Relaxed structures from a DFT study of acetic acid adsorbed on fluorinated monoclinic HfO2(001), with 7.6 bridging F per nm²

They can include metastable forms and reference structures, such as a clean host or a free molecule. Learned potentials proposed many of the starting structures, and made any amorphous part.

A slab (C2F16H4Hf32O58), relaxed in r2SCAN+rVV10 with the first 28 atoms held:
112
Lattice="10.179 0 0 0 10.3684 0 0 0 31" pbc="T T F"
F 4.031 1.17 5
F 9.121 1.17 5
F 4.032 6.354 5
F 9.121 6.354 5
O 4.256 3.743 5.235
O 9.346 3.743 5.235
O 4.256 8.927 5.235
O 9.346 8.927 5.235
F 1.398 0.967 5.609
F 6.487 0.967 5.609
F 1.398 6.151 5.609
F 6.488 6.151 5.609
Hf 3.034 4.912 6.149
Hf 8.123 4.912 6.149
Hf 3.034 10.096 6.149
Hf 8.123 10.096 6.149
Hf 0.001 2.387 6.374
Hf 5.09 2.387 6.374
Hf 0.001 7.572 6.374
Hf 5.09 7.572 6.374
O 1.676 3.53 6.748
O 6.765 3.53 6.748
O 1.676 8.714 6.748
O 6.765 8.714 6.748
O 3.606 1.24 7.465
O 8.695 1.24 7.466
O 3.606 6.424 7.466
O 8.695 6.424 7.465
O 4.041 3.889 7.77
O 9.123 3.889 7.776
O 4.037 9.073 7.768
O 9.127 9.072 7.767
O 0.855 1.595 8.259
O 5.941 1.6 8.262
O 0.851 6.782 8.264
O 5.945 6.78 8.264
Hf 2.462 2.773 8.663
Hf 7.544 2.779 8.67
Hf 2.46 7.956 8.661
Hf 7.551 7.959 8.667
Hf 4.704 0.228 9.11
Hf 9.796 0.227 9.109
Hf 4.72 5.406 9.118
Hf 9.795 5.411 9.115
O 1.273 4.222 9.441
O 1.264 9.396 9.449
O 6.357 9.403 9.445
O 6.367 4.218 9.47
O 3.139 1.325 10.053
O 8.227 1.328 10.055
O 3.144 6.509 10.056
O 8.227 6.508 10.069
O 3.624 3.845 10.342
O 3.608 9.033 10.339
O 8.704 9.028 10.339
O 8.709 3.852 10.365
O 0.391 0.951 10.943
O 5.491 0.96 10.944
O 0.396 6.131 10.953
O 5.488 6.133 10.962
Hf 2.05 4.934 11.28
Hf 7.159 4.957 11.326
Hf 2.041 10.126 11.283
Hf 7.146 10.137 11.274
Hf 4.309 2.405 11.733
Hf 9.383 2.403 11.741
Hf 4.273 7.576 11.72
Hf 9.378 7.572 11.744
O 0.849 3.526 12.095
O 5.932 3.562 12.14
O 0.808 8.755 12.135
O 5.89 8.76 12.107
O 2.731 1.274 12.63
O 7.8 1.293 12.641
O 2.688 6.459 12.638
O 7.79 6.49 12.682
O 3.171 3.928 12.918
O 3.15 9.107 12.925
O 8.234 9.131 12.908
O 8.277 3.954 12.98
O 0.004 1.603 13.635
O 10.139 6.846 13.648
O 5.035 6.855 13.63
O 5.077 1.658 13.664
Hf 1.683 2.748 13.992
Hf 6.773 2.782 14.027
Hf 1.659 7.951 14.019
Hf 6.717 7.977 13.958
Hf 3.721 0.263 14.248
Hf 8.81 0.256 14.25
Hf 3.709 5.447 14.252
Hf 8.832 5.475 14.404
F 0.273 4.107 14.67
F 5.363 4.227 14.763
F 0.263 9.373 14.799
F 5.371 9.408 14.766
O 2.507 1.421 15.184
O 7.597 1.417 15.185
O 2.51 6.625 15.189
O 7.385 6.589 15.206
F 2.716 3.994 15.381
F 7.827 9.129 15.371
F 2.726 9.181 15.393
F 7.786 3.981 15.452
O 9.785 5.95 16.301
H 7.732 6.863 16.59
C 9.415 6.527 17.348
O 8.229 6.999 17.505
H 1.127 7.095 18.078
C 0.197 6.682 18.471
H 0.433 5.691 18.861
H 9.97 7.307 19.26

A slab (C2F16H4Hf32O58), relaxed in r2SCAN+rVV10 with the first 28 atoms held:
112
Lattice="10.179 0 0 0 10.3684 0 0 0 31" pbc="T T F"
F 4.031 1.17 5
F 9.121 1.17 5
F 4.032 6.354 5
F 9.121 6.354 5
O 4.256 3.743 5.235
O 9.346 3.743 5.235
O 4.256 8.927 5.235
O 9.346 8.927 5.235
F 1.398 0.967 5.609
F 6.487 0.967 5.609
F 1.398 6.151 5.609
F 6.488 6.151 5.609
Hf 3.034 4.912 6.149
Hf 8.123 4.912 6.149
Hf 3.034 10.096 6.149
Hf 8.123 10.096 6.149
Hf 0.001 2.387 6.374
Hf 5.09 2.387 6.374
Hf 0.001 7.572 6.374
Hf 5.09 7.572 6.374
O 1.676 3.53 6.748
O 6.765 3.53 6.748
O 1.676 8.714 6.748
O 6.765 8.714 6.748
O 3.606 1.24 7.465
O 8.695 1.24 7.466
O 3.606 6.424 7.466
O 8.695 6.424 7.465
O 4.037 3.889 7.768
O 9.127 3.887 7.768
O 4.041 9.073 7.77
O 9.123 9.073 7.776
O 0.851 1.597 8.263
O 5.945 1.596 8.264
O 0.855 6.78 8.259
O 5.941 6.784 8.262
Hf 2.46 2.772 8.661
Hf 7.551 2.775 8.667
Hf 2.462 7.957 8.663
Hf 7.544 7.963 8.67
Hf 4.72 0.222 9.118
Hf 9.795 0.227 9.116
Hf 4.704 5.412 9.11
Hf 9.796 5.411 9.109
O 1.264 4.212 9.449
O 6.357 4.219 9.445
O 1.273 9.406 9.441
O 6.367 9.402 9.47
O 3.145 1.325 10.055
O 8.227 1.325 10.069
O 3.139 6.51 10.053
O 8.227 6.512 10.055
O 3.608 3.849 10.339
O 8.704 3.844 10.339
O 3.624 9.029 10.343
O 8.709 9.037 10.365
O 0.391 6.136 10.943
O 5.492 6.145 10.944
O 0.397 0.948 10.952
O 5.489 0.949 10.961
Hf 2.041 4.942 11.283
Hf 7.146 4.954 11.274
Hf 2.05 10.119 11.28
Hf 7.159 10.141 11.326
Hf 4.273 2.393 11.72
Hf 9.378 2.388 11.744
Hf 4.31 7.589 11.733
Hf 9.384 7.587 11.741
O 0.808 3.572 12.135
O 5.891 3.577 12.107
O 0.85 8.711 12.095
O 5.932 8.747 12.14
O 2.689 1.276 12.638
O 2.731 6.458 12.63
O 7.8 6.477 12.641
O 7.79 1.306 12.682
O 3.15 3.923 12.925
O 8.235 3.947 12.908
O 3.171 9.113 12.918
O 8.277 9.139 12.98
O 5.037 1.67 13.63
O 10.14 1.661 13.645
O 0.005 6.786 13.634
O 5.078 6.842 13.664
Hf 1.659 2.767 14.018
Hf 6.717 2.793 13.959
Hf 1.683 7.933 13.992
Hf 6.773 7.968 14.027
Hf 3.721 5.448 14.248
Hf 8.81 5.441 14.25
Hf 3.71 0.264 14.252
Hf 8.833 0.292 14.405
F 0.271 9.289 14.671
F 0.261 4.186 14.801
F 5.369 4.223 14.766
F 5.362 9.411 14.764
O 2.511 1.443 15.188
O 7.391 1.41 15.208
O 2.509 6.607 15.184
O 7.599 6.604 15.185
F 7.824 3.949 15.371
F 2.723 3.999 15.393
F 2.715 9.181 15.381
F 7.785 9.168 15.452
O 9.797 0.775 16.294
H 7.753 1.706 16.589
C 9.447 1.384 17.329
O 8.263 1.862 17.492
H 1.14 2.057 18.006
C 0.252 1.581 18.425
H 0.566 0.603 18.791
H 10.015 2.175 19.233

A slab (C2F16H4Hf32O58), relaxed in r2SCAN+rVV10 with the first 28 atoms held:
112
Lattice="10.179 0 0 0 10.3684 0 0 0 31" pbc="T T F"
F 4.031 1.17 5
F 9.121 1.17 5
F 4.032 6.354 5
F 9.121 6.354 5
O 4.256 3.743 5.235
O 9.346 3.743 5.235
O 4.256 8.927 5.235
O 9.346 8.927 5.235
F 1.398 0.967 5.609
F 6.487 0.967 5.609
F 1.398 6.151 5.609
F 6.488 6.151 5.609
Hf 3.034 4.912 6.149
Hf 8.123 4.912 6.149
Hf 3.034 10.096 6.149
Hf 8.123 10.096 6.149
Hf 0.001 2.387 6.374
Hf 5.09 2.387 6.374
Hf 0.001 7.572 6.374
Hf 5.09 7.572 6.374
O 1.676 3.53 6.748
O 6.765 3.53 6.748
O 1.676 8.714 6.748
O 6.765 8.714 6.748
O 3.606 1.24 7.465
O 8.695 1.24 7.466
O 3.606 6.424 7.466
O 8.695 6.424 7.465
O 4.037 3.887 7.768
O 9.127 3.889 7.768
O 4.034 9.073 7.776
O 9.13 9.073 7.77
O 0.856 1.596 8.264
O 5.94 1.597 8.264
O 0.851 6.785 8.262
O 5.944 6.78 8.26
Hf 2.462 2.775 8.667
Hf 7.549 2.772 8.661
Hf 2.454 7.963 8.671
Hf 7.551 7.957 8.663
Hf 4.706 0.227 9.116
Hf 9.809 0.222 9.118
Hf 4.707 5.411 9.109
Hf 9.793 5.412 9.11
O 1.268 4.219 9.445
O 6.354 4.212 9.449
O 6.362 9.406 9.441
O 1.277 9.402 9.47
O 3.137 1.324 10.069
O 8.234 1.325 10.056
O 3.137 6.512 10.055
O 8.229 6.51 10.053
O 3.614 3.844 10.339
O 8.698 3.849 10.339
O 8.713 9.029 10.342
O 3.619 9.037 10.365
O 0.401 6.144 10.944
O 5.48 6.135 10.943
O 0.399 0.949 10.962
O 5.486 0.947 10.953
Hf 7.13 4.942 11.283
Hf 2.056 4.954 11.274
Hf 2.07 10.141 11.326
Hf 7.139 10.118 11.28
Hf 4.288 2.388 11.743
Hf 9.362 2.392 11.72
Hf 4.294 7.587 11.741
Hf 9.399 7.589 11.733
O 0.801 3.576 12.107
O 5.898 3.571 12.135
O 0.843 8.746 12.14
O 5.939 8.71 12.095
O 7.778 1.275 12.638
O 2.711 6.477 12.641
O 7.821 6.458 12.63
O 2.701 1.307 12.682
O 3.145 3.948 12.907
O 8.239 3.923 12.925
O 8.261 9.113 12.918
O 3.187 9.139 12.98
O 5.049 1.662 13.648
O 10.124 1.672 13.63
O 5.093 6.788 13.636
O 10.167 6.843 13.664
Hf 1.628 2.792 13.958
Hf 6.748 2.767 14.019
Hf 6.772 7.933 13.992
Hf 1.683 7.966 14.027
Hf 8.81 5.447 14.248
Hf 8.799 0.263 14.252
Hf 3.721 5.44 14.25
Hf 3.743 0.291 14.404
F 5.363 9.292 14.67
F 0.282 4.225 14.765
F 5.353 4.189 14.799
F 0.274 9.412 14.763
O 2.294 1.403 15.205
O 7.598 1.441 15.188
O 2.507 6.601 15.185
O 7.597 6.606 15.184
F 2.739 3.943 15.371
F 7.816 3.997 15.393
F 7.807 9.178 15.381
F 2.698 9.165 15.452
O 4.693 0.767 16.303
H 2.634 1.67 16.59
C 4.317 1.338 17.351
O 3.128 1.804 17.507
H 6.202 1.918 18.088
C 5.275 1.494 18.477
H 5.52 0.503 18.861
H 4.862 2.111 19.268

A slab (C2F16H4Hf32O58), relaxed in r2SCAN+rVV10 with the first 28 atoms held:
112
Lattice="10.179 0 0 0 10.3684 0 0 0 31" pbc="T T F"
F 4.031 1.17 5
F 9.121 1.17 5
F 4.032 6.354 5
F 9.121 6.354 5
O 4.256 3.743 5.235
O 9.346 3.743 5.235
O 4.256 8.927 5.235
O 9.346 8.927 5.235
F 1.398 0.967 5.609
F 6.487 0.967 5.609
F 1.398 6.151 5.609
F 6.488 6.151 5.609
Hf 3.034 4.912 6.149
Hf 8.123 4.912 6.149
Hf 3.034 10.096 6.149
Hf 8.123 10.096 6.149
Hf 0.001 2.387 6.374
Hf 5.09 2.387 6.374
Hf 0.001 7.572 6.374
Hf 5.09 7.572 6.374
O 1.676 3.53 6.748
O 6.765 3.53 6.748
O 1.676 8.714 6.748
O 6.765 8.714 6.748
O 3.606 1.24 7.465
O 8.695 1.24 7.466
O 3.606 6.424 7.466
O 8.695 6.424 7.465
O 4.037 3.889 7.768
O 9.127 3.887 7.768
O 4.041 9.073 7.77
O 9.123 9.073 7.776
O 0.851 1.597 8.264
O 5.945 1.596 8.264
O 0.855 6.78 8.26
O 5.941 6.784 8.262
Hf 2.46 2.772 8.661
Hf 7.551 2.775 8.667
Hf 2.462 7.957 8.663
Hf 7.544 7.963 8.67
Hf 4.72 0.222 9.118
Hf 9.795 0.227 9.116
Hf 4.704 5.412 9.11
Hf 9.796 5.411 9.109
O 1.264 4.212 9.449
O 6.357 4.219 9.445
O 1.273 9.406 9.441
O 6.367 9.402 9.47
O 3.145 1.325 10.055
O 8.227 1.324 10.069
O 3.139 6.51 10.053
O 8.227 6.512 10.055
O 3.608 3.849 10.339
O 8.704 3.844 10.339
O 3.624 9.029 10.343
O 8.709 9.037 10.365
O 0.391 6.135 10.943
O 5.491 6.144 10.944
O 0.397 0.948 10.953
O 5.488 0.949 10.962
Hf 2.041 4.942 11.284
Hf 7.146 4.953 11.274
Hf 2.05 10.118 11.281
Hf 7.159 10.141 11.326
Hf 4.272 2.392 11.72
Hf 9.378 2.388 11.744
Hf 4.309 7.589 11.733
Hf 9.383 7.587 11.741
O 0.808 3.571 12.136
O 5.89 3.576 12.107
O 0.849 8.711 12.096
O 5.932 8.746 12.14
O 2.688 1.275 12.638
O 2.731 6.458 12.63
O 7.8 6.477 12.641
O 7.79 1.307 12.681
O 3.15 3.922 12.925
O 8.234 3.947 12.907
O 3.171 9.113 12.918
O 8.277 9.139 12.98
O 5.035 1.671 13.629
O 10.139 1.662 13.647
O 0.004 6.788 13.636
O 5.077 6.843 13.665
Hf 1.659 2.766 14.019
Hf 6.716 2.793 13.957
Hf 1.683 7.933 13.993
Hf 6.773 7.966 14.027
Hf 3.721 5.447 14.248
Hf 8.81 5.44 14.25
Hf 3.71 0.263 14.252
Hf 8.831 0.291 14.404
F 0.273 9.292 14.671
F 0.263 4.189 14.8
F 5.371 4.224 14.766
F 5.363 9.411 14.763
O 2.511 1.442 15.188
O 7.382 1.403 15.204
O 2.507 6.606 15.184
O 7.597 6.601 15.185
F 7.827 3.943 15.371
F 2.725 3.998 15.394
F 2.716 9.179 15.381
F 7.788 9.165 15.452
O 9.785 0.772 16.301
H 7.726 1.673 16.589
C 9.412 1.348 17.347
O 8.222 1.81 17.505
H 1.049 2.099 18.091
C 0.198 1.526 18.464
H 0.584 0.548 18.754
H 9.918 2.027 19.31

A slab (C2F16H4Hf32O58), relaxed in r2SCAN+rVV10 with the first 28 atoms held:
112
Lattice="10.179 0 0 0 10.3684 0 0 0 31" pbc="T T F"
F 4.031 1.17 5
F 9.121 1.17 5
F 4.032 6.354 5
F 9.121 6.354 5
O 4.256 3.743 5.235
O 9.346 3.743 5.235
O 4.256 8.927 5.235
O 9.346 8.927 5.235
F 1.398 0.967 5.609
F 6.487 0.967 5.609
F 1.398 6.151 5.609
F 6.488 6.151 5.609
Hf 3.034 4.912 6.149
Hf 8.123 4.912 6.149
Hf 3.034 10.096 6.149
Hf 8.123 10.096 6.149
Hf 0.001 2.387 6.374
Hf 5.09 2.387 6.374
Hf 0.001 7.572 6.374
Hf 5.09 7.572 6.374
O 1.676 3.53 6.748
O 6.765 3.53 6.748
O 1.676 8.714 6.748
O 6.765 8.714 6.748
O 3.606 1.24 7.465
O 8.695 1.24 7.466
O 3.606 6.424 7.466
O 8.695 6.424 7.465
O 4.037 3.889 7.766
O 9.128 3.887 7.764
O 4.043 9.073 7.769
O 9.12 9.073 7.782
O 0.849 1.596 8.266
O 5.947 1.595 8.265
O 0.856 6.781 8.258
O 5.94 6.786 8.262
Hf 2.459 2.771 8.657
Hf 7.554 2.775 8.665
Hf 2.463 7.958 8.662
Hf 7.539 7.966 8.676
Hf 4.727 0.219 9.121
Hf 9.793 0.226 9.12
Hf 4.701 5.412 9.107
Hf 9.796 5.412 9.106
O 1.264 4.214 9.444
O 6.354 4.217 9.441
O 1.27 9.403 9.44
O 6.374 9.406 9.482
O 3.148 1.323 10.053
O 8.226 1.325 10.075
O 3.139 6.511 10.051
O 8.226 6.515 10.053
O 3.605 3.849 10.332
O 8.704 3.844 10.326
O 3.627 9.028 10.338
O 8.708 9.044 10.392
O 0.386 6.135 10.945
O 5.494 6.146 10.936
O 0.398 0.943 10.953
O 5.491 0.947 10.969
Hf 2.036 4.94 11.28
Hf 7.151 4.963 11.258
Hf 2.049 10.111 11.279
Hf 7.165 10.148 11.357
Hf 4.256 2.386 11.71
Hf 9.379 2.385 11.739
Hf 4.315 7.589 11.729
Hf 9.386 7.59 11.753
O 0.807 3.57 12.129
O 5.88 3.586 12.105
O 0.855 8.704 12.099
O 5.945 8.739 12.142
O 2.682 1.268 12.628
O 2.738 6.452 12.625
O 7.804 6.477 12.638
O 7.786 1.331 12.699
O 3.147 3.916 12.916
O 8.232 3.957 12.874
O 3.178 9.105 12.908
O 8.283 9.128 13.042
O 5.012 1.683 13.618
O 10.135 1.675 13.637
O 0.001 6.783 13.644
O 5.081 6.837 13.653
Hf 6.701 2.798 13.901
Hf 1.662 2.761 14.027
Hf 1.705 7.905 13.987
Hf 6.78 7.944 14.026
Hf 3.706 0.252 14.247
Hf 3.732 5.428 14.241
Hf 8.818 5.412 14.238
Hf 8.921 0.286 14.487
F 0.323 9.273 14.669
F 5.366 9.395 14.748
F 0.289 4.205 14.783
F 5.398 4.23 14.752
O 7.248 1.313 15.176
O 2.489 1.409 15.172
O 7.559 6.523 15.174
O 2.515 6.574 15.181
F 7.862 3.853 15.317
F 2.765 3.969 15.385
F 2.753 9.142 15.369
O 7.795 9.111 15.607
H 6.983 0.943 16.081
F 9.601 0.719 16.229
C 7.449 9.293 16.891
O 6.849 10.295 17.249
H 7.613 7.246 17.433
C 7.886 8.225 17.828
H 8.978 8.257 17.873
H 7.472 8.394 18.817

A slab (F16Hf32O56), relaxed in r2SCAN+rVV10 with the first 28 atoms held:
104
Lattice="10.179 0 0 0 10.3684 0 0 0 27" pbc="T T F"
F 4.031 1.17 5
F 9.121 1.17 5
F 4.032 6.354 5
F 9.121 6.354 5
O 4.256 3.743 5.235
O 9.346 3.743 5.235
O 4.256 8.927 5.235
O 9.346 8.927 5.235
F 1.398 0.967 5.609
F 6.487 0.967 5.609
F 1.398 6.151 5.609
F 6.488 6.151 5.609
Hf 3.034 4.912 6.149
Hf 8.123 4.912 6.149
Hf 3.034 10.096 6.149
Hf 8.123 10.096 6.149
Hf 0.001 2.387 6.374
Hf 5.09 2.387 6.374
Hf 0.001 7.572 6.374
Hf 5.09 7.572 6.374
O 1.676 3.53 6.748
O 6.765 3.53 6.748
O 1.676 8.714 6.748
O 6.765 8.714 6.748
O 3.606 1.24 7.465
O 8.695 1.24 7.466
O 3.606 6.424 7.466
O 8.695 6.424 7.465
O 4.037 3.889 7.771
O 9.126 3.889 7.771
O 4.037 9.073 7.771
O 9.126 9.073 7.771
O 0.853 1.596 8.262
O 5.943 1.596 8.263
O 0.853 6.781 8.263
O 5.943 6.781 8.263
Hf 2.46 2.774 8.665
Hf 7.549 2.774 8.666
Hf 2.46 7.958 8.666
Hf 7.549 7.958 8.666
Hf 4.708 0.227 9.114
Hf 9.797 0.227 9.114
Hf 4.708 5.411 9.114
Hf 9.797 5.411 9.114
O 1.269 4.215 9.453
O 6.358 4.215 9.453
O 1.269 9.4 9.453
O 6.358 9.4 9.453
O 3.14 1.325 10.055
O 8.23 1.325 10.056
O 3.14 6.509 10.055
O 8.23 6.51 10.055
O 3.617 3.846 10.347
O 8.707 3.847 10.347
O 3.617 9.03 10.347
O 8.706 9.031 10.347
O 0.397 0.953 10.953
O 5.486 0.953 10.953
O 0.397 6.137 10.953
O 5.486 6.138 10.953
Hf 2.052 4.945 11.289
Hf 7.141 4.944 11.29
Hf 2.052 10.129 11.289
Hf 7.141 10.129 11.29
Hf 4.295 2.402 11.738
Hf 9.385 2.401 11.738
Hf 4.296 7.586 11.738
Hf 9.385 7.585 11.738
O 0.823 3.565 12.129
O 5.912 3.565 12.13
O 0.823 8.749 12.129
O 5.912 8.749 12.13
O 2.712 1.285 12.64
O 7.802 1.284 12.641
O 2.713 6.469 12.64
O 7.802 6.469 12.64
O 3.161 3.935 12.929
O 8.25 3.935 12.929
O 3.161 9.119 12.93
O 8.25 9.119 12.93
O 5.066 1.661 13.664
O 10.156 1.661 13.664
O 5.066 6.845 13.664
O 10.156 6.845 13.663
Hf 1.665 2.78 14.022
Hf 6.755 2.78 14.022
Hf 1.665 7.964 14.022
Hf 6.755 7.964 14.023
Hf 3.714 0.271 14.264
Hf 8.803 0.27 14.264
Hf 3.714 5.455 14.264
Hf 8.803 5.454 14.264
F 0.278 4.223 14.767
F 5.368 4.224 14.768
F 0.279 9.408 14.768
F 5.368 9.408 14.768
O 2.49 1.436 15.184
O 7.581 1.437 15.185
O 2.49 6.62 15.184
O 7.581 6.621 15.185
F 2.727 4.001 15.397
F 7.816 4.001 15.397
F 2.728 9.185 15.397
F 7.816 9.186 15.398
